Relaxed structures: amorphous Zr57Ta31Al12 oxide

A learned potential made each cell by melting and quenching, and DFT then relaxed it at 0 K.

A cell of the glass, with its volume free (Al4O67Ta10Zr18), relaxed in r2SCAN+rVV10:
99
Lattice="10.779 0 0 0 10.779 0 0 0 10.779" pbc="T T T"
O 8.753 0.578 0.266
Al 5.686 2.181 0.267
Zr 7.518 5.255 0.272
Zr 9.672 7.613 0.252
O 10.18 2.792 0.42
Ta 3.786 4.844 0.375
O 0.858 8.484 0.505
O 4.222 0.96 0.619
O 2.011 5.86 0.628
O 5.991 9.362 0.667
Zr 0.363 4.645 0.877
O 4.231 6.723 1.029
O 2.522 3.509 1.138
O 0.337 0.387 1.175
Ta 8.462 2.391 1.25
Ta 2.471 7.74 1.274
O 7.556 6.888 1.432
O 5.001 3.566 1.453
O 9.032 9.034 1.61
O 6.703 1.469 1.666
Al 4.894 10.369 1.717
O 8.23 4.139 1.827
O 10.504 6.498 1.831
O 3.502 9.281 1.886
Ta 9.772 10.619 2.385
Ta 3.61 2.455 2.55
O 0.429 4.308 2.824
O 8.961 1.582 2.898
Zr 7.344 8.241 2.939
O 4.71 0.995 3.023
O 2.487 7.333 3.085
O 1.974 1.862 3.171
O 5.689 9.619 3.226
O 8.069 10.151 3.59
O 0.134 10.253 3.728
Zr 6.762 0.883 3.823
Zr 10.439 6.127 3.789
Zr 3.994 8.556 4.005
O 8.815 7.538 4.145
O 3.832 3.413 4.179
O 5.879 7.245 4.162
O 8.999 4.888 4.409
O 6.949 2.908 4.496
Zr 1.361 3.31 4.499
O 10.367 2.567 4.792
O 2.835 9.852 4.832
O 1.293 5.38 4.913
O 0.565 7.853 4.851
Ta 8.762 3.293 5.339
Zr 0.965 9.866 5.505
O 5.608 0.999 5.599
O 3.609 7.032 5.562
Zr 5.251 3.062 5.78
O 8.435 1.241 5.857
Al 9.107 7.768 5.904
Ta 1.787 6.864 6.053
Ta 5.782 7.001 6.109
O 5.198 8.955 6.061
O 5.931 5.07 6.183
O 9.636 9.39 6.281
O 1.652 3.117 6.429
O 7.493 7.484 6.542
O 10.109 6.523 6.62
O 0.411 0.609 6.708
O 9.152 3.936 7.013
O 1.646 8.612 7.119
Ta 9.371 0.299 7.181
O 4.042 3.724 7.24
Zr 5.617 10.454 7.25
O 6.497 2.896 7.586
O 1.818 5.93 7.613
O 3.952 0.677 7.935
O 7.59 10.411 7.903
O 5.182 6.758 8.046
Zr 2.051 3.99 8.103
Zr 9.639 5.481 8.332
Zr 5.517 4.68 8.372
O 9.158 1.679 8.657
Al 7.46 2.189 8.866
O 7.618 5.203 8.87
O 5.533 9.304 8.945
O 10.354 10.148 9.017
Zr 1.232 8.784 9.112
O 0.345 4.408 9.182
O 10.608 7.363 9.189
O 1.819 2.292 9.397
O 3.445 5.103 9.352
Ta 3.365 1.209 9.591
O 6.304 1.033 9.66
O 4.5 2.952 9.849
Zr 5.026 7.675 9.937
O 8.021 8.128 9.902
O 2.013 10.663 9.854
O 3.092 8.136 9.976
Zr 7.374 9.983 10.046
Zr 0.058 1.042 10.099
O 5.615 5.505 10.353
O 7.267 3.103 10.459
O 9.463 5.569 10.585

A cell of the glass, with its volume free (Al4O69Ta10Zr19), relaxed in r2SCAN+rVV10:
102
Lattice="10.9629 0 0 0 10.9629 0 0 0 10.9629" pbc="T T T"
O 3.466 6.096 0.022
O 5 7.991 0.218
O 8.734 9.45 0.285
Ta 4.427 4.387 0.391
Ta 1.814 0.231 0.52
O 2.804 9.351 0.631
O 0.149 10.362 0.631
Zr 6.865 8.535 0.94
O 8.37 0.978 0.958
O 1.209 2.058 0.966
O 6.14 4.041 1.093
O 8.934 3.934 1.181
Zr 10.583 5.18 1.256
O 3.141 3.905 1.641
O 7.159 6.515 1.579
Zr 3.687 7.81 1.755
Al 8.616 2.4 1.952
Zr 9.55 10.447 1.998
O 1.919 6.841 2.187
O 10.212 6.878 2.369
O 2.299 0.507 2.461
O 4.484 5.938 2.532
O 7.914 9.286 2.544
O 10.137 1.661 2.695
O 5.532 8.275 2.729
Ta 1.163 2.29 2.822
O 0.611 4.146 2.821
O 0.473 9.513 3.026
Ta 6.323 6.239 3.318
O 7.773 2.099 3.443
Zr 2.713 4.957 3.423
Ta 0.551 7.678 3.418
O 3.307 9.103 3.526
O 2.655 2.863 3.854
O 6.847 4.648 4.054
O 7.781 7.26 4.206
O 9.135 10.451 4.166
Ta 2.206 10.616 4.258
O 0.772 1.089 4.437
Al 7.809 9.202 4.378
O 1.59 6.439 4.528
Al 4.838 8.753 4.475
Zr 9.593 1.299 4.838
O 5.089 2.478 4.822
O 4.027 4.848 4.934
O 5.28 7.047 4.891
O 6.195 9.819 4.864
Ta 6.861 2.781 5.008
O 10.353 7.85 4.989
O 3.375 0.621 5.299
O 8.961 3.068 5.534
O 1.435 9.402 5.5
Al 8.887 6.93 5.591
O 1.725 4.129 5.797
O 7.163 1.101 5.931
Zr 3.333 2.886 5.906
O 10.038 5.538 5.993
O 8.381 8.729 6.121
O 4.098 9.233 6.116
Zr 1.03 5.816 6.443
O 10.2 0.383 6.527
Ta 4.533 6.06 6.461
O 2.962 6.982 6.609
Zr 5.481 10.933 6.575
O 6.848 3.82 6.724
Zr 10.467 9.268 6.656
O 8.052 6.336 7.069
Zr 8.878 4.279 7.213
Ta 2.508 8.964 7.343
O 4.782 1.838 7.441
O 2.076 2.032 7.423
O 4.3 4.396 7.386
O 0.796 7.804 7.357
O 5.555 7.086 7.655
O 1.119 10.198 7.838
O 10.366 3.196 7.961
Zr 7.319 8.029 7.958
O 6.514 9.969 8.015
Zr 0.088 1.347 8.178
O 3.766 10.469 8.24
O 1.681 5.446 8.368
O 9.407 8.654 8.386
Zr 5.915 3.546 8.554
Zr 3.323 1.503 8.896
O 3.016 8.11 9.038
O 7.908 4.23 9.084
O 9.472 0.609 9.173
O 6.597 1.862 9.445
O 1.436 0.993 9.722
O 4.097 3.146 9.935
O 5.693 5.162 9.868
Ta 1.935 6.415 9.893
Zr 7.726 0.422 10.029
O 7.517 7.509 9.975
Zr 4.296 9.578 10.102
Zr 9.713 8.044 10.212
O 0.684 7.721 10.396
O 3.68 0.49 10.703
Zr 7.516 5.199 10.838
O 9.442 6.093 10.759
O 6.185 10.148 10.773
O 1.03 5.063 10.91

A cell of the glass, with its volume free (Al4O67Ta10Zr18), relaxed in r2SCAN+rVV10:
99
Lattice="10.8391 0 0 0 10.8391 0 0 0 10.8391" pbc="T T T"
Zr 8.071 4.965 0.069
O 2.173 6.488 0.147
O 8.83 6.996 0.106
O 7.551 1.537 0.201
O 4.816 6.315 0.167
Ta 4.895 4.441 0.636
Zr 0.104 7.175 0.802
Ta 3.606 7.686 0.838
O 8.313 10.074 0.767
O 4.678 2.281 0.873
O 1.007 3.876 0.881
O 1.478 8.836 1.216
Zr 9.282 1.027 1.31
Al 6.371 2.109 1.322
O 6.659 3.897 1.317
Zr 7.455 8.287 1.31
O 1.601 0.875 1.489
Zr 2.564 2.678 1.519
O 5.313 8.523 1.693
O 9.217 4.899 1.759
O 7.097 6.379 1.94
O 9.636 8.092 2.067
O 4.085 4.385 2.333
Ta 0.012 4.427 2.528
O 0.706 6.134 2.459
Ta 1.235 10.18 2.541
O 9.97 2.386 2.672
O 3.268 7.397 2.657
O 7.192 1.474 2.758
O 10.152 10.519 2.755
O 3.137 10.043 3.094
O 3.643 2.098 3.193
O 1.464 3.252 3.268
O 7.531 9.026 3.311
Zr 4.608 8.401 3.766
Zr 7.203 5.823 3.87
Ta 9.283 8.723 3.852
Al 4.539 3.554 3.955
O 6.328 3.933 4.032
O 0.695 8.781 4.075
O 1.444 0.643 4.249
Ta 3.458 0.646 4.404
O 5.761 6.943 4.406
O 9.017 6.919 4.439
O 10.227 4.301 4.457
Zr 7.201 2.098 4.619
Zr 0.11 2.215 4.572
O 4.798 10.164 4.931
O 5.064 1.895 4.989
O 3.66 4.593 5.016
O 9.121 1.743 5.43
O 3.133 8.087 5.4
O 7.045 0.317 5.543
O 9.527 9.561 5.555
O 0.915 6.297 5.848
Ta 1.369 8.156 5.755
O 7.706 5.323 5.987
O 1.278 2.964 6.124
Zr 9.717 5.49 6.127
O 3.104 0.808 6.271
Zr 2.313 4.709 6.321
Zr 8.635 0.053 6.747
Zr 5.299 0.442 6.741
O 6.285 2.349 7.153
O 1.092 9.125 7.32
O 9.82 4.044 7.435
O 5.368 4.969 7.448
Al 6.83 5.896 7.408
O 9.602 7.095 7.418
O 6.318 7.543 7.356
O 3.33 3.443 7.577
O 0.129 0.914 7.69
Zr 2.149 1.768 7.828
O 4.221 9.855 7.844
O 6.758 10.209 7.796
O 2.123 5.628 8.231
Ta 5.156 3.313 8.25
O 8.381 1.325 8.375
O 9.118 9.619 8.475
O 4.25 1.463 8.6
Zr 5.526 8.633 8.704
Zr 9.908 2.586 8.783
O 7.796 5.942 8.948
Zr 0.377 10.156 9.037
O 1.104 3.113 9.094
Ta 8.97 7.686 9.064
O 2.165 0.254 9.364
Al 3.904 10.679 9.475
O 6.021 3.951 9.824
Ta 1.571 4.926 9.849
O 10.688 8.326 9.847
Zr 7.558 10.779 9.769
O 7.233 8.507 9.883
O 10.719 5.683 10.095
O 5.597 10.581 10.07
O 3.745 8.915 10.198
O 10.211 0.706 10.362
O 9.119 3.438 10.36
O 3.264 3.951 10.541

A cell of the glass, with its volume free (Al4O69Ta10Zr19), relaxed in r2SCAN+rVV10:
102
Lattice="10.8718 0 0 0 10.8718 0 0 0 10.8718" pbc="T T T"
O 6.01 4.732 0.075
O 8.643 5.127 0.107
Zr 3.026 1.476 0.226
Zr 7.631 3.312 0.339
O 5.792 7.377 0.636
O 2.207 6.184 0.731
Zr 4.303 6.016 0.752
O 8.739 7.533 0.807
Zr 1.758 8.073 0.804
O 6.66 9.946 0.85
O 0.211 4.656 0.894
O 4.666 2.33 1.123
O 2.473 3.59 1.054
O 4.207 10.731 1.078
O 10.547 0.197 1.219
Zr 8.723 9.594 1.553
Ta 9.63 5.803 1.677
Zr 5.935 0.812 1.818
O 3.661 8.013 1.805
O 0.086 7.314 1.88
O 9.17 3.445 2.025
O 1.921 1.414 2.1
O 6.841 2.77 2.365
O 1.81 9.554 2.396
Zr 0.704 3.486 2.464
O 4.518 5.173 2.486
O 8.024 0.539 2.575
Zr 4.044 3.335 2.783
Ta 0.713 0.232 2.956
O 8.306 5.806 2.987
O 7.712 8.641 2.974
O 10.246 9.625 3.12
O 10.434 1.821 3.405
Ta 8.434 2.264 3.409
O 10.686 5.098 3.415
Al 3.029 8.624 3.383
Al 0.068 8.061 3.455
O 4.891 1.318 3.632
O 2.282 3.68 3.801
O 1.629 7.747 4.178
O 1.413 0.506 4.735
O 3.765 9.287 4.708
O 4.758 3.617 4.776
O 9.925 7.516 4.771
Ta 7.902 8.714 4.809
O 8.867 3.48 4.918
Zr 9.046 5.513 4.885
O 7.221 1.754 5.076
O 8.891 10.31 5.158
O 7.431 6.803 5.292
O 6.273 9.291 5.286
Ta 5.339 1.836 5.443
Zr 3.035 4.189 5.799
O 2.65 6.139 6.12
Zr 0.989 7.35 6.117
Al 4.692 9.303 6.141
Ta 1.001 1.608 6.227
O 1.201 3.443 6.273
O 3.495 2.061 6.434
O 10.056 1.39 6.459
O 5.149 0.235 6.583
O 10.578 5.812 6.593
O 0.349 9.233 6.738
O 8.09 4.973 6.857
Zr 8.059 2.85 7.028
O 5.077 7.72 7.027
O 8.286 8.578 7.016
Zr 9.409 10.256 7.046
O 6.001 2.804 7.095
Zr 7.075 6.955 7.298
O 4.196 4.707 7.402
O 3.373 9.69 7.442
O 1.817 0.794 7.694
Ta 3.82 0.68 8.02
O 1.815 7.542 7.992
O 7.903 0.588 8.063
O 9.737 3.367 8.105
Zr 3.696 6.623 8.101
Ta 9.95 5.179 8.283
Zr 1.525 9.552 8.511
O 10.625 10.794 8.698
O 5.909 6.066 8.783
O 8.652 6.554 8.774
Zr 5.298 3.934 8.95
O 7.273 3.437 9.093
O 5.255 10.654 9.213
O 4.015 2.217 9.265
O 0.638 5.174 9.288
O 6.825 8.692 9.499
Ta 7.161 10.684 9.637
O 2.833 10.753 9.719
O 3.502 5.059 9.821
O 3.578 7.837 9.97
Ta 10.425 0.912 10.328
O 0.786 8.942 10.265
O 1.122 1.913 10.362
Zr 7.323 6.67 10.434
O 8.867 10.298 10.447
O 9.229 2.254 10.46
Al 1.737 4.752 10.677
O 6.795 1.374 10.801
Zr 4.876 9.131 10.832

A cell of the glass, with its volume free (Al4O67Ta10Zr18), relaxed in r2SCAN+rVV10:
99
Lattice="10.7051 0 0 0 10.7051 0 0 0 10.7051" pbc="T T T"
O 0.383 4.265 0.133
O 3.906 9.298 0.209
O 8.048 5.907 0.308
O 2.08 0.545 0.509
O 7.264 0.555 0.617
O 5.439 6.886 0.574
O 1.133 8.411 0.676
Zr 0.615 2.037 0.805
Zr 0.757 6.193 0.822
O 4.949 1.968 1.027
O 9.305 2.524 1.111
O 2.7 6.278 1.118
Zr 7.519 7.841 1.095
Zr 5.293 10.537 1.062
Ta 4.406 5.435 1.23
O 10.354 0.263 1.284
Zr 7.889 4.027 1.307
O 5.962 4.453 2.027
O 9.863 6.984 2.002
Zr 10.479 9.034 2.059
Zr 8.594 0.789 2.163
O 3.469 3.924 2.327
O 5.912 8.904 2.269
O 8.467 9.413 2.291
O 0.858 4.986 2.547
O 7.24 2.346 2.693
O 1.273 2.125 2.753
Zr 5.096 2.748 2.996
O 5.01 0.604 3.087
O 7.518 6.871 3.067
O 4.38 6.415 3.206
O 8.69 4.469 3.28
O 1.208 7.909 3.338
Al 9.125 6.177 3.417
Ta 1.893 3.84 3.515
O 9.322 1.616 3.947
Zr 5.863 7.7 3.857
O 10.603 9.994 3.863
Ta 2.658 7.041 4.1
O 3.908 8.472 4.419
O 3.533 2.574 4.519
O 2.347 0.066 4.559
Ta 8.007 2.989 4.557
Zr 0.622 1.077 4.709
O 6.156 3.31 4.721
O 2.511 5.24 4.704
Zr 4.26 10.43 4.69
O 10.176 6.33 4.806
O 0.546 3.404 4.885
O 6.147 9.3 5.205
Zr 0.038 8.521 5.409
O 8.764 8.422 5.579
Al 10.399 4.789 5.692
O 1.975 7.51 5.825
O 8.763 4.157 5.935
O 6.287 6.67 5.859
O 7.944 1.827 6.13
O 0.082 10.589 6.307
O 4.524 0.747 6.433
Ta 3.557 2.484 6.469
O 1.828 1.875 6.621
O 4.183 4.28 6.654
Zr 7.199 8.465 6.721
O 0.443 5.267 7.164
Ta 5.479 5.547 7.16
O 0.254 8.082 7.419
O 10.364 2.749 7.451
O 4.048 6.751 7.606
Ta 8.362 2.782 7.716
O 6.878 4.319 7.74
Zr 1.916 6.691 7.83
O 5.438 9.359 8.008
Zr 0.479 0.822 8.06
O 8.362 9.427 8.119
Al 4.355 0.238 8.197
O 4.034 2.187 8.324
O 8.415 6.874 8.27
O 6.781 1.829 8.475
O 2.625 10.579 8.506
O 9.108 1.201 8.809
Ta 0.429 4.106 8.85
O 2.145 4.918 8.83
O 9.136 4.325 8.896
O 6.096 6.349 8.853
Ta 9.716 8.068 8.922
O 2.699 7.968 9.248
Zr 7.378 0.058 9.345
Al 7.668 5.381 9.253
O 0.285 9.857 9.284
O 1.035 2.304 9.473
O 0.202 6.594 9.52
Zr 4.811 7.917 9.472
O 5.238 0.497 9.738
Zr 5.31 2.684 9.88
O 7.004 3.758 10.238
Ta 2.064 9.669 10.206
O 4.352 4.431 10.367
O 6.508 9.001 10.377
O 9.155 8.536 10.682

A cell of the glass, with its volume free (Al4O69Ta10Zr19), relaxed in r2SCAN+rVV10:
102
Lattice="10.8174 0 0 0 10.8174 0 0 0 10.8174" pbc="T T T"
O 4.916 8.131 0.014
O 3.122 6.231 0.075
Ta 4.966 1.109 0.161
Ta 9.289 7.662 0.337
O 2.17 3.783 0.484
O 7.503 8.384 0.613
Zr 1.018 9.971 0.722
O 9.104 1.306 0.826
O 7.923 4.168 0.848
O 6.468 2.027 0.87
O 5.725 10.275 0.977
Al 2.366 2.119 1.051
O 4.853 4.298 1.07
O 9.684 9.528 1.314
O 1.02 1.136 1.543
O 10.341 3.924 1.539
Zr 7.804 10.592 1.519
O 3.991 1.767 1.739
O 2.986 10.035 1.679
Ta 4.366 8.907 1.777
Zr 3.23 5.161 1.936
O 9.479 7.01 2.179
Zr 10.14 1.974 2.412
O 3.414 7.311 2.4
O 0.892 8.917 2.642
Zr 8.853 4.936 2.737
O 2.326 3.325 2.873
O 7.753 9.053 3.083
O 6.972 0.609 3.244
O 8.48 2.96 3.239
O 7.116 5.666 3.357
Zr 9.719 8.935 3.45
O 5.027 9.311 3.442
O 9.711 0.273 3.509
O 1.674 5.656 3.454
O 4.335 4.912 3.604
Zr 4.119 2.543 3.699
Zr 1.81 7.646 3.813
Al 7.322 2.023 4.321
O 5.936 3.165 4.308
O 0.247 2.442 4.352
O 10.125 4.99 4.363
O 3.739 0.856 4.528
Ta 1.217 4.016 4.49
Zr 6.584 9.767 4.614
Ta 5.861 5.355 4.713
O 10.773 7.59 4.694
O 5.762 7.273 5.113
O 2.872 3.321 5.384
O 2.809 8.301 5.424
O 8.794 9.681 5.423
O 0.973 10.621 5.359
O 6.496 0.715 5.576
Zr 10.057 0.67 5.698
O 8.467 2.263 5.733
Zr 2.905 10.497 5.887
O 7.058 4.758 6.066
Zr 10.007 6.228 6.068
O 0.921 4.779 6.304
O 4.412 5.404 6.287
O 8.371 7.259 6.304
O 4.875 9.622 6.325
Zr 4.405 7.565 6.561
O 5.741 2.77 7.034
O 10.752 1.973 7.2
Ta 7.659 3.353 7.239
Zr 3.904 3.542 7.186
O 9.348 4.49 7.212
O 3.687 1.084 7.441
O 10.635 7.814 7.432
Ta 8.816 8.834 7.368
Zr 5.851 0.652 7.455
O 9.711 10.516 7.627
O 7.089 9.689 7.697
O 2.231 9.835 7.75
Ta 0.176 3.674 7.875
O 7.688 1.541 8.103
O 2.106 3.329 8.249
O 2.952 7.028 8.329
O 5.533 7.646 8.325
Zr 1.393 8.255 8.738
O 4.203 4.796 8.873
Al 3.088 0.004 9.003
O 7.366 3.957 9.032
O 0.525 5.314 8.982
O 8.549 8.226 9.194
O 4.948 10.584 9.326
Zr 9.323 0.958 9.462
O 10.003 3.044 9.545
O 5.229 2.467 9.644
Zr 2.275 4.843 9.665
Ta 4.682 6.583 9.681
Zr 6.596 9.07 9.732
O 0.149 0.053 9.944
O 2.415 9.442 10.095
O 7.708 10.706 10.172
O 6.196 5.822 10.349
O 2.987 1.211 10.367
O 9.36 5.927 10.536
O 0.29 8.107 10.512
Ta 6.303 3.824 10.713
Al 9.488 4.213 10.794
